Relaxed structures: AlSb/AlAs0.1875Sb0.8125 on Al0.125Ga0.875Sb(001)

Each layer is strained to the substrate's lattice, and an alloy is one quasirandom cell.

A superlattice of the two layers (Al48As5Sb43), relaxed in r2SCAN:
96
Lattice="8.6493 0 0 0 8.6493 0 0 0 36.7024" pbc="T T T"
Al -0.001 0.11 0.727
Al 0.029 4.21 0.694
Al 4.33 0.009 0.829
Al 4.297 4.316 0.79
Sb 2.136 0.022 2.326
Sb 6.517 0.023 2.328
Sb 2.136 4.3 2.327
Sb 6.514 4.301 2.274
Al 6.518 6.474 3.837
Al 2.16 2.16 3.901
Al 6.49 2.175 3.883
Al 2.134 6.486 3.854
Sb 4.33 2.165 5.437
Sb 8.645 2.166 5.446
Sb 4.33 6.484 5.38
Sb 8.646 6.483 5.435
Al 0 4.327 6.993
Al 4.325 4.338 6.971
Al 4.328 8.636 6.967
Al 8.647 8.647 6.988
Sb 2.168 4.329 8.536
Sb 6.482 4.329 8.536
Sb 2.167 8.645 8.536
Sb 6.482 8.645 8.535
Al 2.165 2.165 10.091
Al 6.485 2.163 10.087
Al 2.163 6.484 10.096
Al 6.486 6.487 10.092
Sb 4.328 2.167 11.646
Sb 8.646 2.167 11.648
Sb 4.328 6.483 11.646
Sb 8.646 6.483 11.647
Al 4.324 -0.001 13.19
Al 4.338 4.326 13.208
Al 8.635 4.328 13.215
Al 0.001 8.646 13.197
Sb 2.166 4.331 14.743
Sb 2.167 8.644 14.746
Sb 6.482 8.644 14.744
Sb 6.482 4.33 14.799
Al 6.484 2.133 16.321
Al 2.163 2.166 16.283
Al 2.177 6.484 16.307
Al 6.472 6.517 16.343
Sb 0.017 2.141 17.846
Sb 4.305 2.141 17.857
Sb 0.018 6.511 17.855
Sb 4.307 6.508 17.915
Al 0.108 0.005 19.438
Al 4.331 4.295 19.409
Al 8.641 4.324 19.359
Al 4.21 0.031 19.483
As 2.136 0.031 20.906
Sb 6.507 0.025 20.892
Sb 2.138 4.304 20.909
Sb 6.51 4.296 20.957
Al 2.15 6.596 22.296
Al 2.063 2.064 22.395
Al 6.493 6.519 22.424
Al 6.608 2.122 22.52
As 0.05 2.113 23.91
Sb 4.295 2.122 23.891
Sb 0.04 6.516 23.908
Sb 4.28 6.53 23.895
Al 0.028 4.211 25.297
Al 0.102 0.092 25.407
Al 4.306 4.321 25.377
Al 4.212 0.008 25.491
As 2.139 0.019 26.882
Sb 6.501 0.016 26.879
Sb 2.145 4.311 26.897
Sb 6.51 4.308 26.888
Al 2.16 2.053 28.331
Al 2.146 6.601 28.312
Al 6.502 6.51 28.428
Al 6.485 2.139 28.453
Sb 0.041 2.12 29.934
Sb 4.279 2.12 29.935
Sb 0.042 6.533 29.933
Sb 4.283 6.53 29.935
Al 0.036 4.327 31.409
Al 4.29 4.31 31.434
Al 0.105 0.002 31.544
Al 4.213 0.018 31.564
Sb 6.504 4.3 32.94
As 2.142 0.025 33
Sb 6.499 0.018 32.986
Sb 2.146 4.312 33.002
Al 2.154 6.6 34.398
Al 2.066 2.063 34.482
Al 6.49 6.477 34.469
Al 6.6 2.164 34.553
As 0.025 2.142 35.959
Sb 4.313 2.145 35.961
Sb 0.018 6.5 35.978
Sb 4.303 6.505 35.974
